Relaxed structures from a DFT study of Cl substituting for Al at the Σ5 (310)[001] symmetric tilt grain boundary in CsCl-type RuAl

They can include metastable forms and reference structures, such as a clean host or a free molecule. Learned potentials proposed many of the starting structures, and made any amorphous part.

A periodic cell (Al77ClRu78), relaxed in r2SCAN with the first 24 atoms held:
156
Lattice="8.9491 0 0 0 9.4332 0 0 0 25.0331" pbc="T T T"
Ru 1.492 8.683 0.612
Ru 4.475 8.683 0.612
Ru 7.458 8.683 0.612
Al 0 4.099 0.861
Al 2.983 4.099 0.861
Al 5.966 4.099 0.861
Ru 1.492 5.923 1.692
Ru 4.475 5.923 1.692
Ru 7.458 5.923 1.692
Al 0 0.98 1.961
Al 2.983 0.98 1.961
Al 5.966 0.98 1.961
Al 0 8.631 23.527
Al 2.983 8.631 23.527
Al 5.966 8.631 23.527
Ru 1.492 3.82 23.87
Ru 4.475 3.82 23.87
Ru 7.458 3.82 23.87
Al 0 1.786 24.472
Al 2.983 1.786 24.472
Al 5.966 1.786 24.472
Ru 0 6.539 24.729
Ru 2.983 6.539 24.729
Ru 5.966 6.539 24.729
Ru 1.493 2.961 2.545
Ru 4.475 2.959 2.54
Ru 7.458 2.96 2.544
Al 0 7.751 2.631
Al 2.987 7.751 2.626
Al 5.963 7.751 2.626
Al 0 4.808 3.613
Al 2.985 4.808 3.619
Al 5.965 4.808 3.619
Ru 1.492 0.104 3.678
Ru 4.475 0.104 3.674
Ru 7.457 0.104 3.678
Al 0.001 2.029 4.539
Al 2.99 2.028 4.535
Al 5.96 2.027 4.536
Ru 1.504 6.726 4.481
Ru 4.475 6.712 4.486
Ru 7.444 6.726 4.482
Ru 1.502 3.864 5.486
Ru 4.476 3.876 5.487
Ru 7.448 3.864 5.487
Al 0 8.564 5.528
Al 3.002 8.569 5.527
Al 5.947 8.57 5.527
Al 0.001 5.741 6.238
Ru 1.5 1.037 6.427
Ru 7.451 1.037 6.427
Ru 4.475 1.056 6.435
Al 2.985 5.791 6.377
Al 5.966 5.792 6.377
Al 0.001 2.908 7.383
Al 2.979 2.895 7.391
Al 5.971 2.894 7.391
Ru 1.478 7.635 7.43
Ru 4.475 7.634 7.392
Ru 7.472 7.635 7.43
Ru 4.476 4.809 8.247
Al 2.993 0.12 8.303
Al 5.958 0.12 8.304
Al 0.001 0.207 8.299
Ru 1.472 4.871 8.301
Ru 7.479 4.87 8.301
Cl 0 6.609 8.809
Ru 1.495 2.008 9.347
Ru 7.457 2.008 9.347
Al 3.051 6.614 9.335
Al 5.899 6.614 9.334
Ru 4.476 1.982 9.366
Al 2.995 3.943 10.036
Al 5.957 3.943 10.036
Al 0.001 3.935 10.089
Ru 1.497 8.483 10.185
Ru 4.476 8.496 10.206
Ru 7.455 8.482 10.184
Al 0.001 0.798 11.017
Al 2.958 0.8 11.015
Al 5.995 0.799 11.015
Ru 1.533 5.565 11.444
Ru 4.476 5.614 11.362
Ru 7.418 5.566 11.444
Al 0.002 7.594 11.941
Al 2.978 7.654 11.973
Al 5.973 7.654 11.972
Ru 2.99 2.884 12.231
Ru 5.958 2.884 12.23
Ru 0 2.875 12.253
Ru 4.477 0.688 13.129
Ru 1.492 0.737 13.151
Ru 7.461 0.738 13.151
Al 0.002 5.31 13.413
Al 3.01 5.32 13.412
Al 5.942 5.32 13.412
Ru 1.503 3.491 14.239
Ru 4.475 3.481 14.24
Ru 7.448 3.491 14.238
Al 0.001 8.431 14.478
Al 2.983 8.428 14.494
Al 5.969 8.428 14.494
Ru 1.495 6.454 15.069
Ru 4.476 6.456 15.102
Ru 7.457 6.454 15.069
Al 0.001 1.662 15.159
Al 2.986 1.652 15.159
Al 5.965 1.652 15.159
Al 0.001 4.608 16.157
Al 2.986 4.608 16.162
Al 5.966 4.607 16.162
Ru 1.49 9.31 16.214
Ru 4.476 9.309 16.219
Ru 7.462 9.31 16.214
Ru 1.493 2.698 17.014
Ru 4.476 2.696 17.017
Ru 7.459 2.698 17.014
Al 0.001 7.383 17.064
Al 2.979 7.386 17.073
Al 5.972 7.386 17.073
Ru 1.492 5.545 18.018
Ru 4.476 5.546 18.024
Ru 7.46 5.545 18.018
Al 0.001 0.866 18.075
Al 2.983 0.865 18.075
Al 5.969 0.865 18.075
Al 0.001 3.624 18.896
Al 2.983 3.624 18.897
Al 5.967 3.624 18.897
Ru 1.491 8.379 18.957
Ru 4.475 8.379 18.957
Ru 7.46 8.379 18.957
Ru 1.492 1.799 19.934
Ru 4.475 1.798 19.935
Ru 7.458 1.799 19.934
Al 0.001 6.534 19.917
Al 2.982 6.534 19.917
Al 5.968 6.534 19.918
Ru 1.491 4.601 20.765
Ru 4.475 4.6 20.766
Ru 7.458 4.601 20.765
Al 0 9.31 20.823
Al 2.982 9.31 20.823
Al 5.967 9.31 20.823
Al 0 2.822 21.82
Al 2.983 2.822 21.82
Al 5.966 2.822 21.82
Ru 1.491 7.443 21.876
Ru 4.475 7.443 21.875
Ru 7.458 7.443 21.875
Al 0 5.483 22.535
Al 2.983 5.483 22.535
Al 5.966 5.483 22.535
Ru 1.492 0.951 22.702
Ru 4.475 0.95 22.702
Ru 7.458 0.951 22.702

A slab (Al77ClRu78, net moment 4.2 μB), relaxed in r2SCAN with the first 24 atoms held:
156
Lattice="8.9491 0 0 0 9.4332 0 0 0 37.64" pbc="T T F"
Al 0.002 8.624 17.707
Al 2.985 8.624 17.707
Al 5.968 8.624 17.707
Ru 1.493 3.805 18.046
Ru 4.476 3.805 18.046
Ru 7.459 3.805 18.046
Al 0.002 1.776 18.647
Al 2.985 1.776 18.647
Al 5.968 1.776 18.647
Ru 0.002 6.536 18.913
Ru 2.985 6.536 18.913
Ru 5.968 6.536 18.913
Ru 1.493 8.679 19.827
Ru 4.476 8.679 19.827
Ru 7.459 8.679 19.827
Al 0.002 4.094 20.071
Al 2.985 4.094 20.071
Al 5.968 4.094 20.071
Ru 1.493 5.921 20.908
Ru 4.476 5.921 20.908
Ru 7.459 5.921 20.908
Al 0.002 0.979 21.171
Al 2.985 0.979 21.171
Al 5.968 0.979 21.171
Ru 0.004 2.754 6.496
Ru 2.987 2.754 6.496
Ru 5.97 2.754 6.496
Ru 1.496 0.965 7.484
Ru 4.478 0.965 7.484
Ru 7.462 0.965 7.484
Al 0.002 5.384 7.597
Al 2.985 5.384 7.597
Al 5.968 5.384 7.597
Ru 1.494 3.552 8.397
Ru 4.477 3.552 8.397
Ru 7.46 3.552 8.397
Al 0.003 8.408 8.424
Al 2.986 8.408 8.424
Al 5.969 8.408 8.424
Ru 1.494 6.486 9.229
Ru 4.478 6.486 9.228
Ru 7.461 6.486 9.229
Al 0.003 1.701 9.443
Al 2.986 1.701 9.443
Al 5.969 1.701 9.443
Al 0.002 4.644 10.338
Al 2.985 4.644 10.338
Al 5.968 4.644 10.338
Ru 1.494 9.275 10.315
Ru 4.477 9.275 10.314
Ru 7.46 9.275 10.314
Ru 1.494 2.732 11.223
Ru 4.477 2.733 11.223
Ru 7.46 2.733 11.223
Al 0.002 7.4 11.211
Al 2.986 7.4 11.211
Al 5.969 7.4 11.211
Al 0.002 0.842 12.195
Al 2.985 0.842 12.195
Al 5.968 0.842 12.195
Ru 1.494 5.556 12.201
Ru 4.477 5.556 12.201
Ru 7.46 5.556 12.201
Al 0.002 3.638 13.101
Al 2.985 3.638 13.101
Al 5.968 3.638 13.101
Ru 1.494 8.379 13.116
Ru 4.477 8.379 13.116
Ru 7.46 8.379 13.116
Ru 1.493 1.782 14.086
Ru 4.476 1.782 14.086
Ru 7.459 1.782 14.086
Al 0.002 6.535 14.093
Al 2.985 6.535 14.093
Al 5.968 6.535 14.093
Ru 1.493 4.601 14.956
Ru 4.476 4.601 14.955
Ru 7.459 4.601 14.956
Al 0.002 9.305 14.993
Al 2.985 9.305 14.993
Al 5.968 9.305 14.993
Al 0.002 2.809 15.983
Al 2.985 2.809 15.983
Al 5.968 2.809 15.983
Ru 1.493 7.44 16.048
Ru 4.476 7.44 16.048
Ru 7.459 7.44 16.048
Al 0.002 5.479 16.721
Al 2.985 5.479 16.721
Al 5.967 5.479 16.721
Ru 1.493 0.942 16.872
Ru 4.476 0.942 16.872
Ru 7.46 0.942 16.873
Ru 1.494 2.961 21.756
Ru 4.476 2.961 21.757
Ru 7.459 2.961 21.755
Al 0.002 7.744 21.86
Al 2.984 7.745 21.859
Al 5.969 7.745 21.859
Al 0.002 4.817 22.834
Al 2.986 4.819 22.833
Al 5.966 4.819 22.833
Ru 1.493 0.106 22.896
Ru 4.476 0.105 22.898
Ru 7.459 0.106 22.896
Al 0.002 2.032 23.749
Ru 1.493 6.716 23.724
Ru 4.476 6.718 23.72
Ru 7.459 6.716 23.724
Al 2.989 2.029 23.751
Al 5.964 2.029 23.75
Ru 1.499 3.874 24.695
Ru 4.476 3.871 24.697
Ru 7.454 3.873 24.695
Al 0.002 8.56 24.754
Al 2.982 8.561 24.753
Al 5.971 8.561 24.753
Ru 1.498 1.046 25.641
Ru 7.455 1.046 25.642
Al 0.002 5.782 25.607
Al 2.992 5.782 25.608
Al 5.962 5.782 25.608
Ru 4.477 1.042 25.657
Al 0.003 2.912 26.578
Al 2.994 2.907 26.603
Al 5.96 2.908 26.603
Ru 1.491 7.639 26.614
Ru 4.477 7.644 26.6
Ru 7.463 7.639 26.613
Al 0.003 0.108 27.51
Al 2.977 0.096 27.542
Al 5.978 0.095 27.543
Ru 1.501 4.809 27.464
Ru 4.477 4.796 27.479
Ru 7.454 4.808 27.464
Al 2.99 6.649 28.439
Al 5.965 6.649 28.439
Ru 1.491 2.001 28.534
Ru 7.464 2.002 28.536
Al 0.002 6.609 28.492
Ru 4.478 2.031 28.604
Al 0.003 3.887 29.268
Al 2.928 3.911 29.361
Al 6.026 3.911 29.36
Ru 4.478 8.557 29.448
Ru 1.451 8.506 29.454
Ru 7.506 8.505 29.456
Al 0.003 0.918 30.174
Al 2.937 0.9 30.164
Al 6.019 0.899 30.165
Ru 4.478 5.68 30.3
Ru 1.457 5.703 30.407
Ru 7.496 5.702 30.407
Al 3.007 7.475 31.084
Al 5.948 7.476 31.084
Cl 0.002 5.784 32.241

A slab (Al77ClRu78, net moment 3.6 μB), relaxed in r2SCAN with the first 24 atoms held:
156
Lattice="8.9491 0 0 0 9.4332 0 0 0 37.64" pbc="T T F"
Al 0.002 8.624 17.707
Al 2.985 8.624 17.707
Al 5.968 8.624 17.707
Ru 1.493 3.805 18.046
Ru 4.476 3.805 18.046
Ru 7.459 3.805 18.046
Al 0.002 1.776 18.647
Al 2.985 1.776 18.647
Al 5.968 1.776 18.647
Ru 0.002 6.536 18.913
Ru 2.985 6.536 18.913
Ru 5.968 6.536 18.913
Ru 1.493 8.679 19.827
Ru 4.476 8.679 19.827
Ru 7.459 8.679 19.827
Al 0.002 4.094 20.071
Al 2.985 4.094 20.071
Al 5.968 4.094 20.071
Ru 1.493 5.921 20.908
Ru 4.476 5.921 20.908
Ru 7.459 5.921 20.908
Al 0.002 0.979 21.171
Al 2.985 0.979 21.171
Al 5.968 0.979 21.171
Cl 0.004 5.016 5.225
Ru 0.005 2.819 6.465
Ru 3.008 2.76 6.499
Ru 5.946 2.76 6.499
Ru 1.458 0.988 7.501
Ru 4.478 0.956 7.496
Ru 7.499 0.988 7.5
Al 0.002 5.415 7.493
Al 2.996 5.381 7.63
Al 5.957 5.382 7.63
Ru 1.484 3.548 8.402
Ru 4.477 3.543 8.411
Ru 7.47 3.548 8.4
Al 0.003 8.41 8.417
Al 2.97 8.409 8.418
Al 5.985 8.409 8.418
Ru 1.483 6.484 9.21
Ru 4.477 6.496 9.248
Ru 7.472 6.485 9.21
Al 2.977 1.696 9.438
Al 5.977 1.696 9.437
Al 0.002 1.705 9.452
Al 0.002 4.649 10.326
Al 2.981 4.649 10.342
Al 5.973 4.649 10.341
Ru 1.492 9.275 10.316
Ru 4.478 9.273 10.308
Ru 7.463 9.275 10.316
Ru 1.493 2.736 11.227
Ru 4.477 2.734 11.218
Ru 7.46 2.736 11.227
Al 0.002 7.399 11.207
Al 2.979 7.402 11.21
Al 5.975 7.402 11.21
Al 0.002 0.843 12.196
Al 2.987 0.842 12.191
Al 5.967 0.842 12.192
Ru 1.491 5.557 12.201
Ru 4.477 5.561 12.201
Ru 7.462 5.557 12.201
Al 0.002 3.638 13.101
Al 2.987 3.639 13.1
Al 5.965 3.639 13.1
Ru 1.493 8.38 13.116
Ru 4.477 8.379 13.114
Ru 7.46 8.38 13.116
Ru 1.495 1.782 14.085
Ru 4.477 1.782 14.084
Ru 7.458 1.782 14.085
Al 0.002 6.536 14.094
Al 2.984 6.536 14.094
Al 5.968 6.536 14.094
Ru 1.493 4.601 14.955
Ru 4.476 4.602 14.955
Ru 7.459 4.601 14.955
Al 0.002 9.306 14.993
Al 2.985 9.305 14.992
Al 5.968 9.305 14.993
Al 0.002 2.808 15.983
Al 2.985 2.808 15.983
Al 5.968 2.808 15.983
Ru 1.493 7.439 16.049
Ru 4.476 7.439 16.048
Ru 7.459 7.439 16.049
Al 0.002 5.478 16.721
Al 2.985 5.479 16.721
Al 5.968 5.479 16.721
Ru 1.494 0.942 16.872
Ru 4.476 0.942 16.872
Ru 7.459 0.942 16.872
Ru 1.493 2.961 21.758
Ru 4.476 2.96 21.759
Ru 7.46 2.961 21.758
Al 0.002 7.742 21.861
Al 2.984 7.743 21.859
Al 5.968 7.743 21.859
Al 0.001 4.817 22.839
Al 2.983 4.815 22.836
Al 5.969 4.814 22.836
Ru 1.493 0.106 22.893
Ru 4.476 0.108 22.89
Ru 7.459 0.106 22.893
Ru 1.495 6.715 23.725
Ru 4.476 6.71 23.72
Ru 7.456 6.715 23.725
Al 0.002 2.028 23.754
Al 2.987 2.025 23.757
Al 5.966 2.025 23.756
Ru 1.497 3.87 24.705
Ru 4.476 3.866 24.699
Ru 7.456 3.87 24.705
Al 0.001 8.563 24.744
Al 2.996 8.568 24.737
Al 5.957 8.568 24.737
Ru 1.497 1.04 25.649
Ru 7.456 1.04 25.649
Al 0.002 5.782 25.605
Al 2.994 5.767 25.616
Al 5.959 5.767 25.616
Ru 4.477 1.04 25.665
Al 0.003 2.904 26.586
Al 2.995 2.906 26.609
Al 5.958 2.906 26.609
Ru 1.517 7.649 26.584
Ru 4.477 7.636 26.599
Ru 7.436 7.649 26.583
Al 0.003 0.084 27.52
Ru 1.491 4.802 27.479
Ru 4.477 4.786 27.503
Ru 7.463 4.801 27.479
Al 2.989 0.091 27.55
Al 5.966 0.091 27.55
Al 0 6.694 28.341
Al 3.001 6.64 28.439
Al 5.955 6.641 28.441
Ru 1.498 1.982 28.536
Ru 7.457 1.981 28.535
Ru 4.477 2.029 28.623
Al 0.003 3.831 29.299
Al 2.913 3.921 29.39
Al 6.037 3.916 29.386
Ru 1.465 8.482 29.48
Ru 4.479 8.537 29.46
Ru 7.494 8.482 29.482
Al 0.003 0.9 30.169
Al 2.948 0.886 30.175
Al 6.008 0.886 30.176
Ru 1.318 5.791 30.271
Ru 7.629 5.776 30.276
Ru 4.479 5.664 30.354
Al 3.003 7.449 31.124
Al 5.956 7.449 31.123

A slab (Al77ClRu78, net moment 1.6 μB), relaxed in r2SCAN with the first 24 atoms held:
156
Lattice="8.9491 0 0 0 9.4332 0 0 0 37.64" pbc="T T F"
Al 0.002 8.624 17.707
Al 2.985 8.624 17.707
Al 5.968 8.624 17.707
Ru 1.493 3.805 18.046
Ru 4.476 3.805 18.046
Ru 7.459 3.805 18.046
Al 0.002 1.776 18.647
Al 2.985 1.776 18.647
Al 5.968 1.776 18.647
Ru 0.002 6.536 18.913
Ru 2.985 6.536 18.913
Ru 5.968 6.536 18.913
Ru 1.493 8.679 19.827
Ru 4.476 8.679 19.827
Ru 7.459 8.679 19.827
Al 0.002 4.094 20.071
Al 2.985 4.094 20.071
Al 5.968 4.094 20.071
Ru 1.493 5.921 20.908
Ru 4.476 5.921 20.908
Ru 7.459 5.921 20.908
Al 0.002 0.979 21.171
Al 2.985 0.979 21.171
Al 5.968 0.979 21.171
Ru 0.004 2.743 6.478
Ru 3.014 2.724 6.491
Ru 5.941 2.724 6.491
Ru 1.49 0.95 7.492
Ru 4.478 0.94 7.482
Ru 7.467 0.95 7.491
Al 0.002 5.387 7.609
Al 2.978 5.395 7.607
Al 5.976 5.395 7.608
Ru 1.494 3.553 8.384
Ru 4.477 3.559 8.378
Ru 7.46 3.553 8.384
Al 0.003 8.406 8.428
Al 2.979 8.402 8.437
Al 5.975 8.402 8.437
Ru 1.492 6.487 9.236
Ru 4.477 6.485 9.233
Ru 7.463 6.487 9.237
Al 0.003 1.702 9.437
Al 2.983 1.7 9.435
Al 5.971 1.7 9.435
Al 0.002 4.638 10.334
Al 2.983 4.64 10.336
Al 5.971 4.64 10.335
Ru 1.493 9.276 10.321
Ru 4.477 9.276 10.316
Ru 7.462 9.276 10.321
Ru 1.494 2.732 11.22
Ru 4.477 2.732 11.215
Ru 7.459 2.732 11.219
Al 0.002 7.401 11.218
Al 2.985 7.401 11.216
Al 5.969 7.401 11.216
Al 0.002 0.844 12.197
Al 2.986 0.844 12.194
Al 5.967 0.844 12.194
Ru 1.493 5.554 12.2
Ru 4.476 5.555 12.198
Ru 7.46 5.554 12.2
Al 0.002 3.636 13.099
Al 2.986 3.637 13.097
Al 5.967 3.637 13.097
Ru 1.494 8.38 13.118
Ru 4.476 8.38 13.117
Ru 7.459 8.38 13.118
Ru 1.494 1.783 14.085
Ru 4.476 1.783 14.085
Ru 7.458 1.783 14.085
Al 0.002 6.534 14.093
Al 2.985 6.534 14.092
Al 5.967 6.534 14.092
Ru 1.493 4.601 14.954
Ru 4.476 4.601 14.954
Ru 7.459 4.601 14.954
Al 0.002 9.306 14.994
Al 2.985 9.306 14.994
Al 5.967 9.306 14.994
Al 0.002 2.809 15.983
Al 2.985 2.809 15.983
Al 5.968 2.809 15.983
Ru 1.493 7.439 16.048
Ru 4.476 7.439 16.048
Ru 7.459 7.439 16.048
Al 0.001 5.479 16.72
Al 2.985 5.479 16.72
Al 5.967 5.479 16.72
Ru 1.493 0.942 16.873
Ru 4.476 0.942 16.873
Ru 7.46 0.942 16.873
Ru 1.494 2.961 21.756
Ru 4.476 2.961 21.758
Ru 7.459 2.961 21.756
Al 0.002 7.743 21.86
Al 2.984 7.745 21.859
Al 5.969 7.745 21.859
Al 0.002 4.817 22.834
Al 2.986 4.819 22.833
Al 5.966 4.819 22.833
Ru 1.493 0.106 22.896
Ru 4.476 0.105 22.898
Ru 7.459 0.106 22.896
Al 0.002 2.032 23.749
Ru 1.493 6.716 23.724
Ru 4.476 6.718 23.72
Ru 7.459 6.716 23.724
Al 2.989 2.028 23.751
Al 5.964 2.029 23.751
Ru 1.499 3.873 24.695
Ru 4.476 3.871 24.698
Ru 7.454 3.873 24.695
Al 0.002 8.56 24.753
Al 2.982 8.561 24.753
Al 5.971 8.561 24.753
Ru 1.498 1.045 25.642
Ru 7.455 1.046 25.642
Al 0.002 5.782 25.607
Al 2.992 5.781 25.608
Al 5.962 5.781 25.608
Ru 4.477 1.041 25.657
Al 0.003 2.911 26.578
Al 2.994 2.907 26.603
Al 5.96 2.907 26.603
Ru 1.491 7.638 26.614
Ru 4.477 7.644 26.6
Ru 7.463 7.638 26.613
Al 0.003 0.107 27.51
Al 2.977 0.095 27.543
Al 5.978 0.094 27.543
Ru 1.501 4.808 27.464
Ru 4.477 4.795 27.479
Ru 7.454 4.808 27.464
Al 2.99 6.649 28.438
Al 5.964 6.65 28.438
Ru 1.491 2.001 28.535
Ru 7.464 2.001 28.537
Al 0.002 6.607 28.492
Ru 4.478 2.029 28.604
Al 0.003 3.887 29.269
Al 2.929 3.91 29.361
Al 6.025 3.91 29.36
Ru 4.478 8.557 29.448
Ru 1.45 8.505 29.455
Ru 7.507 8.504 29.457
Al 0.003 0.917 30.175
Al 2.936 0.899 30.164
Al 6.019 0.898 30.165
Ru 4.478 5.679 30.3
Ru 1.459 5.7 30.407
Ru 7.495 5.699 30.407
Al 3.008 7.474 31.083
Al 5.947 7.475 31.084
Cl 0.002 5.767 32.24

A slab (Al77ClRu78, net moment 1.5 μB), relaxed in r2SCAN with the first 24 atoms held:
156
Lattice="8.9491 0 0 0 9.4332 0 0 0 37.64" pbc="T T F"
Al 0.002 8.624 17.707
Al 2.985 8.624 17.707
Al 5.968 8.624 17.707
Ru 1.493 3.805 18.046
Ru 4.476 3.805 18.046
Ru 7.459 3.805 18.046
Al 0.002 1.776 18.647
Al 2.985 1.776 18.647
Al 5.968 1.776 18.647
Ru 0.002 6.536 18.913
Ru 2.985 6.536 18.913
Ru 5.968 6.536 18.913
Ru 1.493 8.679 19.827
Ru 4.476 8.679 19.827
Ru 7.459 8.679 19.827
Al 0.002 4.094 20.071
Al 2.985 4.094 20.071
Al 5.968 4.094 20.071
Ru 1.493 5.921 20.908
Ru 4.476 5.921 20.908
Ru 7.459 5.921 20.908
Al 0.002 0.979 21.171
Al 2.985 0.979 21.171
Al 5.968 0.979 21.171
Cl 0.003 4.997 5.229
Ru 0.005 2.813 6.472
Ru 2.959 2.764 6.495
Ru 5.994 2.763 6.495
Ru 1.453 0.986 7.505
Ru 4.478 0.959 7.496
Ru 7.504 0.986 7.504
Al 0.002 5.412 7.494
Al 2.999 5.383 7.631
Al 5.955 5.383 7.631
Ru 1.483 3.55 8.404
Ru 4.477 3.542 8.403
Ru 7.471 3.55 8.403
Al 0.003 8.406 8.428
Al 2.973 8.411 8.416
Al 5.982 8.411 8.415
Ru 1.484 6.483 9.211
Ru 4.477 6.5 9.248
Ru 7.471 6.484 9.21
Al 2.982 1.697 9.434
Al 5.973 1.697 9.433
Al 0.002 1.704 9.455
Al 2.987 4.648 10.339
Al 5.968 4.648 10.339
Al 0.002 4.651 10.33
Ru 1.495 9.275 10.317
Ru 4.478 9.273 10.31
Ru 7.461 9.275 10.316
Ru 1.494 2.736 11.226
Ru 4.477 2.733 11.218
Ru 7.46 2.736 11.226
Al 0.002 7.4 11.209
Al 2.98 7.402 11.211
Al 5.975 7.402 11.21
Al 0.002 0.844 12.196
Al 2.988 0.842 12.192
Al 5.966 0.843 12.192
Ru 1.493 5.557 12.201
Ru 4.477 5.56 12.202
Ru 7.461 5.557 12.201
Al 0.002 3.638 13.1
Al 2.988 3.639 13.1
Al 5.965 3.639 13.1
Ru 1.493 8.38 13.116
Ru 4.477 8.379 13.115
Ru 7.46 8.38 13.116
Ru 1.494 1.782 14.085
Ru 4.477 1.782 14.084
Ru 7.459 1.782 14.085
Al 0.002 6.536 14.093
Al 2.984 6.536 14.094
Al 5.969 6.536 14.094
Ru 1.493 4.601 14.955
Ru 4.476 4.602 14.956
Ru 7.459 4.601 14.955
Al 0.002 9.306 14.993
Al 2.985 9.305 14.993
Al 5.968 9.305 14.993
Al 0.002 2.808 15.983
Al 2.985 2.809 15.983
Al 5.968 2.809 15.983
Ru 1.493 7.439 16.049
Ru 4.476 7.439 16.049
Ru 7.459 7.439 16.049
Al 0.002 5.478 16.721
Al 2.985 5.479 16.721
Al 5.968 5.479 16.721
Ru 1.494 0.942 16.872
Ru 4.476 0.942 16.872
Ru 7.459 0.942 16.872
Ru 1.493 2.961 21.758
Ru 4.476 2.96 21.759
Ru 7.46 2.961 21.758
Al 0.002 7.742 21.861
Al 2.984 7.743 21.859
Al 5.968 7.743 21.859
Al 0.001 4.817 22.839
Al 2.983 4.815 22.836
Al 5.969 4.814 22.836
Ru 1.493 0.106 22.893
Ru 4.476 0.108 22.891
Ru 7.459 0.106 22.893
Ru 1.495 6.715 23.725
Ru 4.476 6.71 23.72
Ru 7.456 6.715 23.725
Al 0.002 2.028 23.754
Al 2.987 2.025 23.757
Al 5.966 2.025 23.756
Ru 1.497 3.87 24.705
Ru 4.476 3.866 24.699
Ru 7.456 3.87 24.705
Al 0.002 8.563 24.744
Al 2.996 8.568 24.738
Al 5.957 8.568 24.737
Ru 1.497 1.04 25.649
Ru 7.456 1.04 25.649
Al 0.002 5.782 25.605
Al 2.994 5.767 25.616
Al 5.959 5.767 25.616
Ru 4.477 1.04 25.665
Al 0.003 2.905 26.586
Al 2.995 2.906 26.609
Al 5.958 2.906 26.609
Ru 1.516 7.649 26.584
Ru 4.477 7.636 26.599
Ru 7.437 7.649 26.583
Al 0.003 0.085 27.519
Ru 1.491 4.803 27.479
Ru 4.477 4.786 27.503
Ru 7.463 4.801 27.478
Al 2.989 0.091 27.55
Al 5.966 0.091 27.551
Al 8.948 6.694 28.342
Al 3.001 6.64 28.44
Al 5.956 6.641 28.441
Ru 1.498 1.983 28.536
Ru 7.457 1.981 28.535
Ru 4.476 2.03 28.623
Al 0.003 3.832 29.299
Al 2.912 3.922 29.391
Al 6.037 3.916 29.386
Ru 1.465 8.482 29.48
Ru 4.478 8.537 29.461
Ru 7.494 8.484 29.481
Al 0.003 0.901 30.169
Al 2.947 0.886 30.175
Al 6.008 0.886 30.176
Ru 1.317 5.793 30.271
Ru 7.628 5.773 30.277
Ru 4.48 5.664 30.354
Al 3.003 7.449 31.124
Al 5.959 7.449 31.122
